Relaxed structures from a DFT study of these cases:
- Ar on Ni's site in NiAl (Pm-3m)
- Ar on Al's site in NiAl (Pm-3m)

They can include metastable forms and reference structures, such as a clean host or a free molecule. Learned potentials proposed many of the starting structures, and made any amorphous part.

A periodic cell (Al108ArNi107), relaxed in r2SCAN:
216
Lattice="8.5921 8.5921 8.5921 -8.5921 8.5921 -8.5921 -8.5921 -8.5921 8.5921" pbc="T T T"
Al -7.058 7.058 -7.058
Ni -8.592 5.746 -5.746
Ni -5.681 5.681 -5.681
Ni -5.746 8.592 -5.746
Al -10.017 4.294 -4.294
Al -7.167 4.294 -4.294
Al -4.296 4.296 -4.296
Al -7.151 7.151 -4.271
Al -4.294 7.167 -4.294
Al -4.294 10.017 -4.294
Ni -11.448 2.867 -2.867
Ni -8.592 2.863 -2.863
Ni -5.736 2.867 -2.867
Ni -2.911 2.911 -2.911
Ni -8.592 5.726 -2.86
Ni -5.725 5.725 -2.856
Ni -2.867 5.736 -2.867
Ni -5.726 8.592 -2.86
Ni -2.863 8.592 -2.863
Ni -2.867 11.448 -2.867
Al -1.534 1.534 -1.534
Al -12.863 1.441 -1.441
Al -10.018 1.433 -1.433
Al -7.166 1.433 -1.433
Al -4.321 1.441 -1.441
Al -10.023 4.296 -1.431
Al -7.161 4.296 -1.431
Al -4.298 4.298 -1.425
Al -1.441 4.321 -1.441
Al -7.159 7.159 -1.426
Al -4.296 7.161 -1.431
Al -1.433 7.166 -1.433
Al -4.296 10.023 -1.431
Al -1.433 10.018 -1.433
Al -1.441 12.863 -1.441
Ni -14.226 0 0
Ni -11.445 0 0
Ni -8.592 0 0
Ni -5.74 0 0
Ni -2.958 0 0
Ar 0 0 0
Ni -2.846 2.846 0
Ni -11.453 2.866 0
Ni -8.592 2.869 0
Ni -5.732 2.866 0
Ni 0 2.958 0
Ni -8.592 5.723 0
Ni -5.729 5.729 0
Ni -2.866 5.732 0
Ni 0 5.74 0
Ni -5.723 8.592 0
Ni -2.869 8.592 0
Ni 0 8.592 0
Ni 0 11.445 0
Ni -2.866 11.453 0
Ni 0 14.226 0
Al -12.863 -1.441 1.441
Al -10.018 -1.433 1.433
Al -7.166 -1.433 1.433
Al -4.321 -1.441 1.441
Al -12.863 1.441 1.441
Al -10.018 1.433 1.433
Al -7.166 1.433 1.433
Al -4.321 1.441 1.441
Al -10.023 4.296 1.431
Al -7.161 4.296 1.431
Al -4.298 4.298 1.425
Al -1.441 4.321 1.441
Al 1.441 4.321 1.441
Al -7.159 7.159 1.426
Al -4.296 7.161 1.431
Al -1.433 7.166 1.433
Al 1.433 7.166 1.433
Al -4.296 10.023 1.431
Al -1.433 10.018 1.433
Al 1.433 10.018 1.433
Al -1.441 12.863 1.441
Al 1.441 12.863 1.441
Al -1.534 -1.534 1.534
Al -1.534 1.534 1.534
Al 1.534 1.534 1.534
Ni -2.846 0 2.846
Ni 0 2.846 2.846
Ni -11.448 -2.867 2.867
Ni -8.592 -2.863 2.863
Ni -5.736 -2.867 2.867
Ni -2.911 -2.911 2.911
Ni -11.453 0 2.866
Ni -8.592 0 2.869
Ni -5.732 0 2.866
Ni -11.448 2.867 2.867
Ni -8.592 2.863 2.863
Ni -5.736 2.867 2.867
Ni -2.911 2.911 2.911
Ni 2.911 2.911 2.911
Ni -8.592 5.726 2.86
Ni -5.725 5.725 2.856
Ni -2.867 5.736 2.867
Ni 0 5.732 2.866
Ni 2.867 5.736 2.867
Ni -5.726 8.592 2.86
Ni -2.863 8.592 2.863
Ni 0 8.592 2.869
Ni 2.863 8.592 2.863
Ni -2.867 11.448 2.867
Ni 2.867 11.448 2.867
Ni 0 11.453 2.866
Ni 0 0 2.958
Al -10.017 -4.294 4.294
Al -7.167 -4.294 4.294
Al -4.296 -4.296 4.296
Al -10.023 -1.431 4.296
Al -7.161 -1.431 4.296
Al -4.298 -1.425 4.298
Al -1.441 -1.441 4.321
Al -10.023 1.431 4.296
Al -7.161 1.431 4.296
Al -4.298 1.425 4.298
Al -1.441 1.441 4.321
Al 1.441 1.441 4.321
Al -10.017 4.294 4.294
Al -7.167 4.294 4.294
Al -4.296 4.296 4.296
Al -1.425 4.298 4.298
Al 1.425 4.298 4.298
Al 4.296 4.296 4.296
Al -7.151 7.151 4.271
Al -4.294 7.167 4.294
Al -1.431 7.161 4.296
Al 1.431 7.161 4.296
Al 4.294 7.167 4.294
Al -4.294 10.017 4.294
Al -1.431 10.023 4.296
Al 1.431 10.023 4.296
Al 4.294 10.017 4.294
Ni -8.592 -5.746 5.746
Ni -5.681 -5.681 5.681
Ni -8.592 -2.86 5.726
Ni -5.725 -2.856 5.725
Ni -2.867 -2.867 5.736
Ni -8.592 0 5.723
Ni -5.729 0 5.729
Ni -2.866 0 5.732
Ni 0 0 5.74
Ni -8.592 2.86 5.726
Ni -5.725 2.856 5.725
Ni -2.867 2.867 5.736
Ni 0 2.866 5.732
Ni 2.867 2.867 5.736
Ni -8.592 5.746 5.746
Ni -5.681 5.681 5.681
Ni -2.856 5.725 5.725
Ni 0 5.729 5.729
Ni 2.856 5.725 5.725
Ni 5.681 5.681 5.681
Ni -5.746 8.592 5.746
Ni -2.86 8.592 5.726
Ni 0 8.592 5.723
Ni 2.86 8.592 5.726
Ni 5.746 8.592 5.746
Al -7.058 -7.058 7.058
Al -7.058 7.058 7.058
Al 7.058 7.058 7.058
Al -7.151 -4.271 7.151
Al -4.294 -4.294 7.167
Al -7.159 -1.426 7.159
Al -4.296 -1.431 7.161
Al -1.433 -1.433 7.166
Al -7.159 1.426 7.159
Al -4.296 1.431 7.161
Al -1.433 1.433 7.166
Al 1.433 1.433 7.166
Al -7.151 4.271 7.151
Al -4.294 4.294 7.167
Al -1.431 4.296 7.161
Al 1.431 4.296 7.161
Al 4.294 4.294 7.167
Al -4.271 7.151 7.151
Al -1.426 7.159 7.159
Al 1.426 7.159 7.159
Al 4.271 7.151 7.151
Ni -5.746 -5.746 8.592
Ni -5.726 -2.86 8.592
Ni -2.863 -2.863 8.592
Ni -5.723 0 8.592
Ni -2.869 0 8.592
Ni 0 0 8.592
Ni -5.726 2.86 8.592
Ni -2.863 2.863 8.592
Ni 0 2.869 8.592
Ni 2.863 2.863 8.592
Ni -5.746 5.746 8.592
Ni -2.86 5.726 8.592
Ni 0 5.723 8.592
Ni 2.86 5.726 8.592
Ni 5.746 5.746 8.592
Al -4.294 -4.294 10.017
Al -4.296 -1.431 10.023
Al -1.433 -1.433 10.018
Al -4.296 1.431 10.023
Al -1.433 1.433 10.018
Al 1.433 1.433 10.018
Al -4.294 4.294 10.017
Al -1.431 4.296 10.023
Al 1.431 4.296 10.023
Al 4.294 4.294 10.017
Ni -2.867 -2.867 11.448
Ni 0 0 11.445
Ni -2.867 2.867 11.448
Ni 2.867 2.867 11.448
Ni -2.866 0 11.453
Ni 0 2.866 11.453
Al -1.441 -1.441 12.863
Al -1.441 1.441 12.863
Al 1.441 1.441 12.863
Ni 0 0 14.226

A periodic cell (Al107ArNi108), relaxed in r2SCAN:
216
Lattice="8.5921 8.5921 8.5921 -8.5921 8.5921 -8.5921 -8.5921 -8.5921 8.5921" pbc="T T T"
Ni -8.604 5.718 -5.716
Ni -5.716 5.718 -5.716
Ni -5.631 8.495 -5.631
Al -7.16 4.294 -4.293
Al -4.269 7.133 -4.269
Al -7.16 7.152 -4.288
Al -4.288 10.024 -4.288
Ni -8.588 5.721 -2.857
Ni -5.732 5.721 -2.857
Ni -2.864 5.728 -2.864
Ni -5.716 8.58 -2.854
Ni -2.857 8.596 -2.857
Ni -2.857 11.452 -2.857
Al -1.459 4.323 -1.459
Al -7.16 1.432 -1.427
Al -10.018 4.299 -1.435
Al -7.16 4.291 -1.426
Al -4.303 4.299 -1.435
Al -7.16 7.157 -1.429
Al -4.294 7.158 -1.425
Al -1.435 7.167 -1.435
Al -4.293 10.024 -1.429
Al -1.427 10.024 -1.426
Al -1.435 12.882 -1.435
Ni -0.097 2.961 -0.097
Ni -8.6 0.001 0.001
Ni -5.72 0.001 0.001
Ni -11.446 2.876 -0.012
Ni -8.6 2.863 0.001
Ni -5.72 2.863 0.001
Ni -2.874 2.876 -0.012
Ni -8.59 5.728 0.002
Ni -5.73 5.728 0.002
Ni -2.871 5.735 0.004
Ni -0.012 5.738 -0.012
Ni -5.729 8.593 -0.008
Ni -2.864 8.594 0.002
Ni 0.001 8.584 0.001
Ni -2.864 11.454 0.002
Ni 0.001 11.464 0.001
Ni -0.012 14.31 -0.012
Al -7.16 -1.427 1.432
Al -12.82 1.432 1.432
Al -10.021 1.432 1.432
Al -7.16 1.432 1.432
Al -4.299 1.432 1.432
Al -1.5 1.432 1.432
Ar 1.432 1.432 1.432
Al -10.022 4.299 1.432
Al -7.16 4.291 1.432
Al -4.299 4.299 1.432
Al -1.44 4.304 1.432
Al 1.432 4.364 1.432
Al -7.16 7.165 1.432
Al -4.302 7.166 1.432
Al -1.435 7.163 1.432
Al 1.432 7.163 1.432
Al -4.301 10.024 1.432
Al -1.427 10.024 1.432
Al 1.432 10.024 1.432
Al -1.435 12.886 1.432
Al 1.432 12.885 1.432
Al 1.432 15.684 1.432
Ni -11.446 -0.012 2.876
Ni -8.6 0.001 2.863
Ni -5.72 0.001 2.863
Ni -2.874 -0.012 2.876
Ni -11.446 2.876 2.876
Ni -8.6 2.863 2.863
Ni -5.72 2.863 2.863
Ni -2.874 2.876 2.876
Ni -8.59 5.728 2.862
Ni -5.73 5.728 2.862
Ni -2.871 5.735 2.86
Ni -0.012 5.738 2.876
Ni 2.876 5.738 2.876
Ni -5.729 8.593 2.872
Ni -2.864 8.594 2.862
Ni 0.001 8.584 2.863
Ni 2.863 8.584 2.863
Ni -2.864 11.454 2.862
Ni 0.001 11.464 2.863
Ni 2.863 11.464 2.863
Ni -0.097 -0.097 2.961
Ni -0.097 2.961 2.961
Ni 2.961 2.961 2.961
Al -7.16 -4.293 4.294
Al -1.459 -1.459 4.323
Al -10.018 -1.435 4.299
Al -7.16 -1.426 4.291
Al -4.303 -1.435 4.299
Al -10.022 1.432 4.299
Al -7.16 1.432 4.291
Al -4.299 1.432 4.299
Al -1.44 1.432 4.304
Al -10.018 4.299 4.299
Al -7.16 4.291 4.291
Al -4.303 4.299 4.299
Al -1.459 4.323 4.323
Al 1.432 4.304 4.304
Al 4.323 4.323 4.323
Al -7.16 7.157 4.294
Al -4.294 7.158 4.29
Al -1.435 7.167 4.299
Al 1.432 7.163 4.299
Al 4.299 7.167 4.299
Al -4.293 10.024 4.294
Al -1.427 10.024 4.291
Al 1.432 10.024 4.291
Al 4.291 10.024 4.291
Al -1.435 12.882 4.299
Al 4.299 12.882 4.299
Al 1.432 1.432 4.364
Ni -8.604 -5.716 5.718
Ni -5.716 -5.716 5.718
Ni -8.588 -2.857 5.721
Ni -5.732 -2.857 5.721
Ni -2.864 -2.864 5.728
Ni -8.59 0.002 5.728
Ni -5.73 0.002 5.728
Ni -2.871 0.004 5.735
Ni -0.012 -0.012 5.738
Ni -8.59 2.862 5.728
Ni -5.73 2.862 5.728
Ni -2.871 2.86 5.735
Ni -0.012 2.876 5.738
Ni 2.876 2.876 5.738
Ni -8.588 5.721 5.721
Ni -5.732 5.721 5.721
Ni -2.864 5.728 5.728
Ni 0.004 5.735 5.735
Ni 2.86 5.735 5.735
Ni 5.728 5.728 5.728
Ni -5.716 8.58 5.718
Ni -2.857 8.596 5.721
Ni 0.002 8.594 5.728
Ni 2.862 8.594 5.728
Ni 5.721 8.596 5.721
Ni -2.857 11.452 5.721
Ni 0.002 11.454 5.728
Ni 2.862 11.454 5.728
Ni 5.721 11.452 5.721
Al -4.269 -4.269 7.133
Al -4.269 7.133 7.133
Al 7.133 7.133 7.133
Al -7.16 -4.288 7.152
Al -7.16 -1.429 7.157
Al -4.294 -1.425 7.158
Al -1.435 -1.435 7.167
Al -7.16 1.432 7.165
Al -4.302 1.432 7.166
Al -1.435 1.432 7.163
Al 1.432 1.432 7.163
Al -7.16 4.294 7.157
Al -4.294 4.29 7.158
Al -1.435 4.299 7.167
Al 1.432 4.299 7.163
Al 4.299 4.299 7.167
Al -7.16 7.152 7.152
Al -1.425 7.158 7.158
Al 1.432 7.166 7.166
Al 4.29 7.158 7.158
Al -4.288 10.024 7.152
Al -1.429 10.024 7.157
Al 4.294 10.024 7.157
Al 7.152 10.024 7.152
Ni -5.631 -5.631 8.495
Ni -5.631 8.495 8.495
Ni 8.495 8.495 8.495
Ni -5.716 -2.854 8.58
Ni -2.857 -2.857 8.596
Ni -5.729 -0.008 8.593
Ni -2.864 0.002 8.594
Ni 0.001 0.001 8.584
Ni -5.729 2.872 8.593
Ni -2.864 2.862 8.594
Ni 0.001 2.863 8.584
Ni 2.863 2.863 8.584
Ni -5.716 5.718 8.58
Ni -2.857 5.721 8.596
Ni 0.002 5.728 8.594
Ni 2.862 5.728 8.594
Ni 5.721 5.721 8.596
Ni -2.854 8.58 8.58
Ni 5.718 8.58 8.58
Al -4.288 -4.288 10.024
Al -4.293 -1.429 10.024
Al -1.427 -1.426 10.024
Al -4.301 1.432 10.024
Al -1.427 1.432 10.024
Al 1.432 1.432 10.024
Al -4.293 4.294 10.024
Al -1.427 4.291 10.024
Al 1.432 4.291 10.024
Al 4.291 4.291 10.024
Al -4.288 7.152 10.024
Al -1.429 7.157 10.024
Al 4.294 7.157 10.024
Al 7.152 7.152 10.024
Ni -2.857 -2.857 11.452
Ni -2.864 0.002 11.454
Ni 0.001 0.001 11.464
Ni -2.864 2.862 11.454
Ni 0.001 2.863 11.464
Ni 2.863 2.863 11.464
Ni -2.857 5.721 11.452
Ni 0.002 5.728 11.454
Ni 2.862 5.728 11.454
Ni 5.721 5.721 11.452
Al -1.435 -1.435 12.882
Al -1.435 1.432 12.886
Al 1.432 1.432 12.885
Al -1.435 4.299 12.882
Al 4.299 4.299 12.882
Ni -0.012 -0.012 14.31
Al 1.432 1.432 15.684
